Relaxed structures from a DFT study of the reaction N-AlMe2* + NH3 → N-AlMe(NH2)* + CH4 (co-reactant's ligand exchange; following N-H* + AlMe3 → N-AlMe2* + CH4; the grafted Al is bonded to one N and two NH2 of the surface) on β-Si3N4(0001) with 6.0 NH2 and 6.0 NH per nm²

They can include metastable forms and reference structures, such as a clean host or a free molecule. Learned potentials proposed many of the starting structures, and made any amorphous part.

A slab (AlC2H53N70Si45), relaxed in r2SCAN+rVV10 with the first 60 atoms held:
171
Lattice="13.1581 0 0 -6.5791 11.3953 0 0 0 25" pbc="T T F"
H 10.907 0.976 6
H 6.859 1.361 6
H 1.971 1.461 6
H 4.328 4.775 6
H 0.28 5.159 6
H 8.55 5.26 6
H -2.251 8.573 6
H 6.859 8.958 6
H 1.971 9.058 6
H 4.546 1.866 6.36
H -0.657 2.727 6.36
H 9.268 3.005 6.359
H -2.033 5.664 6.36
H 5.922 6.525 6.36
H 2.69 6.803 6.359
H 4.546 9.463 6.36
H -0.657 10.323 6.36
H -3.89 10.602 6.359
N 8.772 0 7.197
Si 10.487 0.212 7.197
Si 7.731 1.378 7.197
Si 1.52 2.207 7.197
N -0.203 2.392 7.197
N 4.609 2.426 7.197
N 8.752 2.779 7.197
N 2.193 3.798 7.197
Si 3.908 4.011 7.197
Si 1.152 5.177 7.197
Si 8.099 6.006 7.197
N -1.97 6.225 7.197
N 6.376 6.19 7.197
N 2.173 6.577 7.197
N -4.386 7.597 7.197
Si -2.672 7.809 7.197
Si 7.731 8.975 7.197
Si 1.52 9.804 7.197
N -0.203 9.989 7.197
N 4.609 10.023 7.197
N -4.406 10.375 7.197
N 4.386 0 8.649
N 10.985 1.02 8.649
N 1.97 1.372 8.649
N 6.782 1.406 8.649
Si 5.059 1.591 8.649
Si -1.152 2.42 8.649
Si 9.251 3.586 8.649
N -2.193 3.798 8.649
N 4.406 4.818 8.649
N 0.203 5.205 8.649
N 8.549 5.171 8.649
Si -1.52 5.39 8.649
Si 5.427 6.218 8.649
Si 2.672 7.384 8.649
N 4.386 7.597 8.649
N -2.173 8.617 8.649
N 1.97 8.969 8.649
N 6.782 9.003 8.649
Si 5.059 9.188 8.649
Si -1.152 10.017 8.649
Si -3.908 11.183 8.649
N 8.779 0 10.125
Si 10.505 0.191 10.102
Si 7.747 1.392 10.097
Si 1.508 2.211 10.098
N -0.215 2.398 10.088
N 4.618 2.413 10.086
N 8.761 2.798 10.095
N 2.195 3.801 10.13
Si 3.917 4 10.106
Si 1.16 5.188 10.1
Si 8.084 6.011 10.103
N -1.964 6.214 10.095
N 6.359 6.191 10.097
N 2.186 6.587 10.092
N 8.763 7.606 10.141
Si -2.671 7.799 10.103
Si 7.719 8.995 10.119
Si 1.511 9.809 10.088
N -0.213 9.982 10.09
N 4.616 9.996 10.123
N -4.404 10.389 10.092
N 11.006 0.996 11.546
N 1.963 1.379 11.547
N 6.802 1.418 11.548
Si 5.084 1.568 11.528
Si -1.159 2.409 11.548
Si 2.681 7.398 11.541
N 1.957 8.97 11.539
Si -1.158 9.995 11.548
Si -3.899 11.206 11.54
Si 9.251 3.613 11.555
N -2.186 3.803 11.642
N 4.422 4.787 11.569
N 0.223 5.239 11.56
N 8.533 5.186 11.559
Si -1.501 5.392 11.558
Si 5.417 6.202 11.559
N -2.162 8.593 11.559
N 6.786 9.045 11.594
Si 5.051 9.209 11.646
N -2.18 11.382 11.618
N 4.39 7.593 11.662
N 4.568 2.405 12.905
N -0.13 2.453 12.91
N 8.761 2.748 12.939
N 6.429 6.235 12.937
N -2.019 6.253 12.942
N 2.206 6.517 12.94
N -0.145 10.023 12.931
N -4.367 10.341 12.927
Si 10.505 0.218 13.02
Si 7.73 1.392 13.008
Si 1.557 2.212 13.012
Si 3.923 3.97 13.031
Si 1.16 5.153 13.015
Si 8.122 6.021 13.024
Si -2.679 7.828 13.027
Si 7.751 8.998 13.034
Si 1.551 9.855 12.961
N 4.498 10 13.065
N 8.78 0.03 13.164
N 2.212 3.802 13.172
N -4.388 7.613 13.197
H 4.189 1.782 13.616
H 9.551 2.638 13.582
H -0.462 3.142 13.584
H -2.437 5.619 13.624
H 2.996 6.451 13.578
H 6.05 6.865 13.638
H -3.62 10.319 13.618
H -0.494 10.689 13.616
H 1.816 7.96 14.234
N 10.933 1.265 14.327
N 2.111 1.391 14.423
H 11.912 1.511 14.373
N 0.166 5.099 14.423
N 8.682 5.189 14.428
N -2.224 8.725 14.436
N 2.059 8.942 14.388
N 6.752 1.354 14.451
H 6.072 2.105 14.517
H 8.418 4.22 14.534
N 4.465 4.582 14.525
N 6.819 9.087 14.496
H 1.802 0.449 14.604
H 5.416 4.911 14.587
H -0.513 5.834 14.56
H -1.238 8.883 14.594
Al 4.02 9.189 14.737
H 6.497 10.017 14.732
H 10.611 0.95 15.228
H 3.867 5.093 15.152
H 5.164 6.766 15.243
H 1.508 9.278 15.193
H 7.358 1.389 15.265
H 2.152 1.951 15.262
H 0.639 4.855 15.281
H 8.598 5.699 15.296
H -2.679 8.399 15.279
H 7.261 8.664 15.301
C 4.512 7.512 15.679
H -0.17 10.951 15.907
H 3.621 6.994 16.063
H 3.061 11.167 16.248
C 3.851 10.41 16.32
N 0.163 10.158 16.453
H 5.038 7.885 16.567
H 4.76 10.917 16.664
H -0.639 9.767 16.932
H 3.55 9.748 17.143
H 0.782 10.528 17.167

A slab (AlC2H53N70Si45), relaxed in r2SCAN+rVV10 with the first 60 atoms held:
171
Lattice="13.1581 0 0 -6.5791 11.3953 0 0 0 25" pbc="T T F"
H 10.907 0.976 6
H 6.859 1.361 6
H 1.971 1.461 6
H 4.328 4.775 6
H 0.28 5.159 6
H 8.55 5.26 6
H -2.251 8.573 6
H 6.859 8.958 6
H 1.971 9.058 6
H 4.546 1.866 6.36
H -0.657 2.727 6.36
H 9.268 3.005 6.359
H -2.033 5.664 6.36
H 5.922 6.525 6.36
H 2.69 6.803 6.359
H 4.546 9.463 6.36
H -0.657 10.323 6.36
H -3.89 10.602 6.359
N 8.772 0 7.197
Si 10.487 0.212 7.197
Si 7.731 1.378 7.197
Si 1.52 2.207 7.197
N -0.203 2.392 7.197
N 4.609 2.426 7.197
N 8.752 2.779 7.197
N 2.193 3.798 7.197
Si 3.908 4.011 7.197
Si 1.152 5.177 7.197
Si 8.099 6.006 7.197
N -1.97 6.225 7.197
N 6.376 6.19 7.197
N 2.173 6.577 7.197
N -4.386 7.597 7.197
Si -2.672 7.809 7.197
Si 7.731 8.975 7.197
Si 1.52 9.804 7.197
N -0.203 9.989 7.197
N 4.609 10.023 7.197
N -4.406 10.375 7.197
N 4.386 0 8.649
N 10.985 1.02 8.649
N 1.97 1.372 8.649
N 6.782 1.406 8.649
Si 5.059 1.591 8.649
Si -1.152 2.42 8.649
Si 9.251 3.586 8.649
N -2.193 3.798 8.649
N 4.406 4.818 8.649
N 0.203 5.205 8.649
N 8.549 5.171 8.649
Si -1.52 5.39 8.649
Si 5.427 6.218 8.649
Si 2.672 7.384 8.649
N 4.386 7.597 8.649
N -2.173 8.617 8.649
N 1.97 8.969 8.649
N 6.782 9.003 8.649
Si 5.059 9.188 8.649
Si -1.152 10.017 8.649
Si -3.908 11.183 8.649
N 8.774 0.001 10.12
Si 10.498 0.197 10.096
Si 7.743 1.392 10.096
Si 1.507 2.208 10.101
N -0.214 2.401 10.088
N 4.609 2.406 10.088
N 8.754 2.801 10.095
N 2.194 3.799 10.133
Si 3.915 3.996 10.102
Si 1.159 5.189 10.103
Si 8.084 6.012 10.102
N -1.962 6.215 10.095
N 6.359 6.194 10.099
N 2.184 6.589 10.095
N -4.39 7.604 10.138
Si -2.668 7.799 10.104
Si 7.725 8.99 10.109
Si 1.512 9.807 10.095
N -0.214 9.976 10.097
N 4.614 10.004 10.11
N -4.402 10.387 10.095
N 10.991 1.016 11.529
N 6.79 1.413 11.542
Si 5.073 1.556 11.53
Si -1.164 2.416 11.545
N 1.971 8.977 11.548
N 1.958 1.37 11.552
Si 9.244 3.616 11.555
N -2.193 3.807 11.643
N 4.421 4.788 11.56
N 0.22 5.234 11.562
N 8.529 5.191 11.561
Si -1.503 5.392 11.559
Si 5.412 6.209 11.558
Si 2.677 7.4 11.551
N -2.165 8.589 11.567
N 6.782 9.025 11.571
Si 5.049 9.218 11.621
Si -1.144 9.983 11.566
Si -3.907 11.192 11.553
N -2.184 11.365 11.642
N 4.388 7.6 11.662
N -0.142 2.442 12.915
N 4.545 2.395 12.901
N 8.738 2.762 12.938
N -2.028 6.249 12.945
N 6.417 6.224 12.943
N 2.196 6.526 12.946
N -4.401 10.328 12.946
Si 10.501 0.235 13
Si 7.723 1.393 12.998
Si 1.545 2.212 13.011
Si 3.918 3.972 13.008
Si 1.159 5.161 13.02
Si 8.11 6.011 13.031
Si -2.69 7.821 13.028
Si 7.721 8.973 13.015
Si 1.591 9.85 12.99
N -0.12 9.994 12.952
N 4.542 10.043 13.022
N 8.781 0.045 13.143
N 2.208 3.8 13.176
N 8.757 7.606 13.204
H 4.143 1.774 13.6
H 9.534 2.637 13.575
H -0.477 3.125 13.594
H -2.441 5.61 13.624
H 2.985 6.442 13.585
H -3.636 10.27 13.618
H -0.466 10.673 13.628
H 5.973 6.723 13.707
N 10.863 1.3 14.318
N 6.734 1.343 14.434
N 2.101 1.388 14.425
N 4.435 4.723 14.441
N 0.156 5.092 14.424
N 8.665 5.188 14.44
H 1.977 8.058 14.421
N -2.236 8.727 14.434
N 2.211 9.05 14.442
H 11.842 1.503 14.459
H 6.051 2.092 14.485
H -0.516 5.836 14.549
N 6.714 9.075 14.468
H 1.816 0.431 14.564
H 8.417 4.216 14.552
H 5.401 4.943 14.613
H -1.247 8.889 14.566
Al 4.335 9.19 14.724
H 6.667 10.041 14.781
H 10.462 0.977 15.187
H 7.108 8.538 15.234
H 7.329 1.377 15.255
H 2.041 1.925 15.279
H 3.91 4.589 15.288
H 0.649 4.894 15.284
H 8.621 5.703 15.306
H -2.671 8.394 15.284
H 1.712 9.446 15.25
H 3.596 6.686 15.408
C 4.309 7.448 15.704
H 5.26 6.935 15.887
H -0.234 10.949 15.928
H 5.326 11.227 16.203
C 4.581 10.431 16.294
N 0.21 10.248 16.519
H 3.652 10.916 16.626
H 3.971 7.807 16.685
H -0.529 9.687 16.926
H 4.898 9.811 17.141
H 0.649 10.745 17.286

A slab (AlC2H53N70Si45), relaxed in r2SCAN+rVV10 with the first 60 atoms held:
171
Lattice="13.1581 0 0 -6.5791 11.3953 0 0 0 25" pbc="T T F"
H 10.907 0.976 6
H 6.859 1.361 6
H 1.971 1.461 6
H 4.328 4.775 6
H 0.28 5.159 6
H 8.55 5.26 6
H -2.251 8.573 6
H 6.859 8.958 6
H 1.971 9.058 6
H 4.546 1.866 6.36
H -0.657 2.727 6.36
H 9.268 3.005 6.359
H -2.033 5.664 6.36
H 5.922 6.525 6.36
H 2.69 6.803 6.359
H 4.546 9.463 6.36
H -0.657 10.323 6.36
H -3.89 10.602 6.359
N 8.772 0 7.197
Si 10.487 0.212 7.197
Si 7.731 1.378 7.197
Si 1.52 2.207 7.197
N -0.203 2.392 7.197
N 4.609 2.426 7.197
N 8.752 2.779 7.197
N 2.193 3.798 7.197
Si 3.908 4.011 7.197
Si 1.152 5.177 7.197
Si 8.099 6.006 7.197
N -1.97 6.225 7.197
N 6.376 6.19 7.197
N 2.173 6.577 7.197
N -4.386 7.597 7.197
Si -2.672 7.809 7.197
Si 7.731 8.975 7.197
Si 1.52 9.804 7.197
N -0.203 9.989 7.197
N 4.609 10.023 7.197
N -4.406 10.375 7.197
N 4.386 0 8.649
N 10.985 1.02 8.649
N 1.97 1.372 8.649
N 6.782 1.406 8.649
Si 5.059 1.591 8.649
Si -1.152 2.42 8.649
Si 9.251 3.586 8.649
N -2.193 3.798 8.649
N 4.406 4.818 8.649
N 0.203 5.205 8.649
N 8.549 5.171 8.649
Si -1.52 5.39 8.649
Si 5.427 6.218 8.649
Si 2.672 7.384 8.649
N 4.386 7.597 8.649
N -2.173 8.617 8.649
N 1.97 8.969 8.649
N 6.782 9.003 8.649
Si 5.059 9.188 8.649
Si -1.152 10.017 8.649
Si -3.908 11.183 8.649
N 8.774 0.002 10.117
Si 10.496 0.198 10.096
Si 7.744 1.392 10.096
Si 1.506 2.207 10.101
N -0.216 2.4 10.091
N 4.611 2.407 10.088
N 8.756 2.801 10.096
N 2.194 3.797 10.13
Si 3.915 3.996 10.102
Si 1.162 5.188 10.1
Si 8.085 6.009 10.104
N -1.963 6.214 10.096
N 6.359 6.192 10.1
N 2.183 6.591 10.097
N -4.389 7.601 10.131
Si -2.669 7.8 10.102
Si 7.728 8.987 10.105
Si 1.512 9.808 10.098
N -0.215 9.975 10.097
N 4.615 10.006 10.108
N -4.403 10.386 10.095
N 10.983 1.016 11.532
N 6.793 1.411 11.541
Si 5.077 1.558 11.532
Si -1.167 2.411 11.547
N 1.956 1.37 11.553
Si 9.24 3.614 11.559
N 4.41 4.793 11.559
N 0.223 5.224 11.558
N 8.532 5.193 11.564
Si -1.498 5.387 11.551
Si 5.406 6.209 11.556
Si 2.675 7.405 11.553
N -2.171 8.589 11.564
N 1.971 8.981 11.553
N 6.785 9.012 11.565
Si 5.055 9.217 11.612
Si -1.147 9.983 11.566
Si -3.907 11.193 11.551
N -2.185 11.367 11.641
N -2.194 3.806 11.652
N 4.387 7.603 11.658
N -0.144 2.435 12.919
N 4.552 2.406 12.9
N 8.736 2.753 12.943
N 6.413 6.213 12.937
N -2 6.264 12.936
N 2.181 6.539 12.948
N -4.402 10.324 12.942
Si 10.5 0.223 13.002
Si 7.721 1.378 13.003
Si 1.546 2.211 13.012
Si 3.914 3.976 13.011
Si 1.16 5.166 13.016
Si 8.1 6.013 13.039
Si -2.688 7.824 13.029
Si 7.727 8.962 13.003
Si 1.578 9.835 13.005
N -0.133 9.987 12.954
N 4.585 10.052 13.019
N 8.782 0.029 13.142
N 2.201 3.802 13.177
N 8.764 7.599 13.185
H 4.17 1.784 13.609
H 9.535 2.613 13.573
H -0.494 3.1 13.605
H 2.953 6.493 13.61
H -3.63 10.26 13.607
H -0.47 10.68 13.624
H -2.192 5.622 13.693
H 5.941 6.604 13.746
N 10.857 1.287 14.326
N 6.721 1.283 14.414
N 2.109 1.393 14.424
N 0.166 5.117 14.44
N -2.271 8.712 14.445
H 11.839 1.467 14.479
H 8.344 4.192 14.465
N 4.427 4.719 14.452
N 8.44 5.201 14.529
N 2.191 9.071 14.461
N 6.752 9.113 14.489
H 1.853 0.429 14.566
H 6.053 2.028 14.555
H -0.362 5.954 14.642
H 1.918 8.102 14.581
H -1.309 8.946 14.633
H 5.402 4.841 14.67
Al 4.658 9.21 14.721
H 6.874 10.081 14.783
H 9.316 5.416 14.985
H 10.444 0.962 15.189
H 7.17 8.55 15.249
H 7.241 1.105 15.263
H 2.081 1.925 15.281
H 3.859 4.643 15.278
H 0.674 4.822 15.264
H -2.806 8.515 15.278
H 1.91 9.595 15.283
H 3.573 6.816 15.391
C 4.397 7.466 15.669
H 5.273 6.821 15.778
H 7.771 6.509 16.211
H 5.417 11.305 16.23
C 4.743 10.446 16.308
H 4.163 7.829 16.679
H 3.781 10.84 16.661
N 7.734 7.362 16.769
H 5.125 9.84 17.14
H 6.883 7.326 17.319
H 8.507 7.329 17.424

A slab (AlC2H50N69Si45), relaxed in r2SCAN+rVV10 with the first 60 atoms held:
167
Lattice="13.1581 0 0 -6.5791 11.3953 0 0 0 25" pbc="T T F"
H 10.907 0.976 6
H 6.859 1.361 6
H 1.971 1.461 6
H 4.328 4.775 6
H 0.28 5.159 6
H 8.55 5.26 6
H -2.251 8.573 6
H 6.859 8.958 6
H 1.971 9.058 6
H 4.546 1.866 6.36
H -0.657 2.727 6.36
H 9.268 3.005 6.359
H -2.033 5.664 6.36
H 5.922 6.525 6.36
H 2.69 6.803 6.359
H 4.546 9.463 6.36
H -0.657 10.323 6.36
H -3.89 10.602 6.359
N 8.772 0 7.197
Si 10.487 0.212 7.197
Si 7.731 1.378 7.197
Si 1.52 2.207 7.197
N -0.203 2.392 7.197
N 4.609 2.426 7.197
N 8.752 2.779 7.197
N 2.193 3.798 7.197
Si 3.908 4.011 7.197
Si 1.152 5.177 7.197
Si 8.099 6.006 7.197
N -1.97 6.225 7.197
N 6.376 6.19 7.197
N 2.173 6.577 7.197
N -4.386 7.597 7.197
Si -2.672 7.809 7.197
Si 7.731 8.975 7.197
Si 1.52 9.804 7.197
N -0.203 9.989 7.197
N 4.609 10.023 7.197
N -4.406 10.375 7.197
N 4.386 0 8.649
N 10.985 1.02 8.649
N 1.97 1.372 8.649
N 6.782 1.406 8.649
Si 5.059 1.591 8.649
Si -1.152 2.42 8.649
Si 9.251 3.586 8.649
N -2.193 3.798 8.649
N 4.406 4.818 8.649
N 0.203 5.205 8.649
N 8.549 5.171 8.649
Si -1.52 5.39 8.649
Si 5.427 6.218 8.649
Si 2.672 7.384 8.649
N 4.386 7.597 8.649
N -2.173 8.617 8.649
N 1.97 8.969 8.649
N 6.782 9.003 8.649
Si 5.059 9.188 8.649
Si -1.152 10.017 8.649
Si -3.908 11.183 8.649
N 8.775 0.002 10.118
Si 10.497 0.2 10.096
Si 7.744 1.392 10.096
Si 1.508 2.208 10.102
N -0.214 2.401 10.088
N 4.611 2.407 10.087
N 8.755 2.801 10.095
N 2.193 3.799 10.131
Si 3.914 3.998 10.107
Si 1.158 5.188 10.103
Si 8.084 6.011 10.102
N -1.962 6.213 10.096
N 6.358 6.193 10.1
N 2.183 6.59 10.096
N -4.389 7.603 10.136
Si -2.666 7.798 10.104
Si 7.728 8.989 10.105
Si 1.512 9.81 10.094
N -0.215 9.974 10.098
N 4.615 10.007 10.106
N -4.404 10.388 10.097
N 10.988 1.019 11.529
N 6.794 1.404 11.539
Si 5.077 1.553 11.525
Si -1.162 2.416 11.547
Si 2.675 7.403 11.549
N 1.975 8.982 11.548
N 1.959 1.373 11.554
Si 9.243 3.613 11.556
N -2.193 3.807 11.647
N 4.411 4.791 11.57
N 0.221 5.235 11.563
N 8.531 5.191 11.561
Si -1.502 5.391 11.561
Si 5.408 6.204 11.559
N -2.167 8.587 11.568
N 6.781 9.015 11.562
Si 5.051 9.218 11.609
Si -1.146 9.981 11.568
Si -3.91 11.195 11.557
N -2.186 11.362 11.643
N 4.387 7.601 11.664
N -0.137 2.438 12.915
N 4.559 2.399 12.888
N 8.727 2.762 12.939
N -2.026 6.249 12.948
N 6.417 6.219 12.941
N 2.177 6.543 12.947
N -4.417 10.328 12.95
Si 10.501 0.237 12.999
Si 7.716 1.389 13.004
Si 1.553 2.218 13.017
Si 3.924 3.963 13.031
Si 1.157 5.164 13.022
Si 8.109 6.004 13.032
Si -2.69 7.82 13.03
Si 7.72 8.962 12.999
Si 1.588 9.851 12.986
N -0.123 9.991 12.956
N 4.563 10.053 13.009
N 8.783 0.042 13.145
N 2.21 3.81 13.175
N 8.755 7.601 13.202
H 4.211 1.781 13.617
H 9.515 2.65 13.586
H -0.48 3.111 13.6
H -2.43 5.609 13.629
H 2.944 6.525 13.613
H -3.649 10.264 13.619
H -0.455 10.695 13.617
H 5.955 6.654 13.731
N 10.867 1.291 14.323
N 6.721 1.288 14.417
N 2.115 1.407 14.428
N 0.161 5.092 14.429
N 8.656 5.187 14.444
N -2.257 8.737 14.429
N 2.222 9.073 14.449
H 11.846 1.486 14.473
N 4.499 4.513 14.538
H 1.917 8.108 14.543
N 6.704 9.075 14.472
H 1.848 0.455 14.613
H 6.057 2.034 14.579
H 8.404 4.218 14.573
H 5.468 4.78 14.62
H -0.507 5.833 14.582
H -1.28 8.956 14.557
Al 4.497 9.186 14.693
H 6.791 10.029 14.818
H 10.45 0.984 15.191
H 3.931 5.029 15.184
H 7.087 8.48 15.202
H 7.242 1.09 15.262
H 2.2 1.962 15.265
H 0.633 4.828 15.282
H 8.647 5.709 15.307
H -2.685 8.43 15.291
H 1.892 9.585 15.263
H 3.509 6.774 15.378
C 4.356 7.414 15.625
H 5.238 6.773 15.713
H 5.357 11.226 16.21
C 4.644 10.399 16.291
H 4.148 7.759 16.645
H 3.701 10.847 16.633
H 4.988 9.786 17.134

A slab (AlCH49N70Si45), relaxed in r2SCAN+rVV10 with the first 60 atoms held:
166
Lattice="13.1581 0 0 -6.5791 11.3953 0 0 0 25" pbc="T T F"
H 10.907 0.976 6
H 6.859 1.361 6
H 1.971 1.461 6
H 4.328 4.775 6
H 0.28 5.159 6
H 8.55 5.26 6
H -2.251 8.573 6
H 6.859 8.958 6
H 1.971 9.058 6
H 4.546 1.866 6.36
H -0.657 2.727 6.36
H 9.268 3.005 6.359
H -2.033 5.664 6.36
H 5.922 6.525 6.36
H 2.69 6.803 6.359
H 4.546 9.463 6.36
H -0.657 10.323 6.36
H -3.89 10.602 6.359
N 8.772 0 7.197
Si 10.487 0.212 7.197
Si 7.731 1.378 7.197
Si 1.52 2.207 7.197
N -0.203 2.392 7.197
N 4.609 2.426 7.197
N 8.752 2.779 7.197
N 2.193 3.798 7.197
Si 3.908 4.011 7.197
Si 1.152 5.177 7.197
Si 8.099 6.006 7.197
N -1.97 6.225 7.197
N 6.376 6.19 7.197
N 2.173 6.577 7.197
N -4.386 7.597 7.197
Si -2.672 7.809 7.197
Si 7.731 8.975 7.197
Si 1.52 9.804 7.197
N -0.203 9.989 7.197
N 4.609 10.023 7.197
N -4.406 10.375 7.197
N 4.386 0 8.649
N 10.985 1.02 8.649
N 1.97 1.372 8.649
N 6.782 1.406 8.649
Si 5.059 1.591 8.649
Si -1.152 2.42 8.649
Si 9.251 3.586 8.649
N -2.193 3.798 8.649
N 4.406 4.818 8.649
N 0.203 5.205 8.649
N 8.549 5.171 8.649
Si -1.52 5.39 8.649
Si 5.427 6.218 8.649
Si 2.672 7.384 8.649
N 4.386 7.597 8.649
N -2.173 8.617 8.649
N 1.97 8.969 8.649
N 6.782 9.003 8.649
Si 5.059 9.188 8.649
Si -1.152 10.017 8.649
Si -3.908 11.183 8.649
N 8.772 0 10.122
Si 10.495 0.2 10.095
Si 7.744 1.393 10.098
Si 1.506 2.207 10.1
N -0.216 2.401 10.09
N 4.615 2.408 10.092
N 8.753 2.802 10.097
N 2.192 3.798 10.133
Si 3.914 3.998 10.104
Si 1.155 5.188 10.102
Si 8.083 6.008 10.106
N -1.965 6.215 10.094
N 6.358 6.191 10.1
N 2.182 6.586 10.092
N -4.39 7.601 10.14
Si -2.668 7.8 10.105
Si 7.729 8.988 10.107
Si 1.512 9.805 10.095
N -0.214 9.971 10.099
N 4.614 10.009 10.101
N -4.397 10.384 10.092
N 10.979 1.023 11.528
N 1.96 1.364 11.547
N 6.8 1.411 11.548
Si 5.084 1.56 11.536
Si -1.171 2.418 11.543
Si 2.682 7.393 11.544
N 1.975 8.97 11.544
Si -3.891 11.192 11.543
Si 9.237 3.616 11.562
N -2.199 3.809 11.646
N 4.409 4.794 11.567
N 0.21 5.235 11.558
N 8.523 5.192 11.57
Si -1.513 5.394 11.56
Si 5.416 6.208 11.568
N 4.389 7.6 11.644
N -2.169 8.588 11.571
N 6.784 9.028 11.568
Si 5.052 9.215 11.598
Si -1.137 9.976 11.574
N -2.17 11.366 11.643
N -0.153 2.429 12.915
N 4.551 2.401 12.908
N 8.738 2.75 12.945
N -2.046 6.248 12.946
N 2.194 6.515 12.938
N -4.375 10.327 12.934
Si 10.507 0.233 12.999
Si 7.727 1.377 13.01
Si 1.535 2.201 13.003
Si 3.898 3.968 13.004
Si 1.148 5.154 13.013
Si 8.075 6.012 13.04
N 6.391 6.216 12.962
Si -2.71 7.82 13.031
Si 7.722 8.993 13.01
Si 1.605 9.83 12.991
N -0.109 9.978 12.963
N 4.563 10.055 12.987
N 8.789 0.027 13.161
N 2.189 3.788 13.157
N 8.732 7.611 13.216
H 4.15 1.774 13.603
H 9.523 2.652 13.596
H -0.484 3.112 13.596
H -2.472 5.608 13.617
H 2.984 6.407 13.57
H -3.599 10.238 13.591
H -0.437 10.686 13.623
H 5.91 6.688 13.76
N 10.896 1.248 14.346
N 6.722 1.275 14.417
N 2.101 1.386 14.42
N 0.146 5.09 14.417
N 8.657 5.189 14.443
H 1.99 8.016 14.431
N -2.261 8.737 14.427
N 2.274 8.993 14.411
H 1.901 0.403 14.52
H 11.875 1.459 14.474
H 6.046 2.014 14.549
N 4.337 4.706 14.494
H -0.539 5.823 14.533
H -1.28 8.944 14.544
N 6.742 9.258 14.486
H 8.393 4.221 14.56
H 5.311 4.914 14.659
Al 4.518 9.19 14.654
H 6.858 10.238 14.733
H 4.124 6.679 15.113
N 4.793 7.434 15.115
H 10.5 0.917 15.214
H 7.236 1.098 15.27
H 1.974 1.888 15.287
H 3.923 4.243 15.292
H 0.637 4.901 15.28
H 8.587 5.707 15.307
H -2.68 8.423 15.291
H 7.125 8.715 15.254
H 1.942 9.436 15.264
H 5.3 7.348 15.989
C 4.429 10.271 16.339
H 3.487 10.811 16.505
H 5.228 11.008 16.478
H 4.508 9.571 17.181
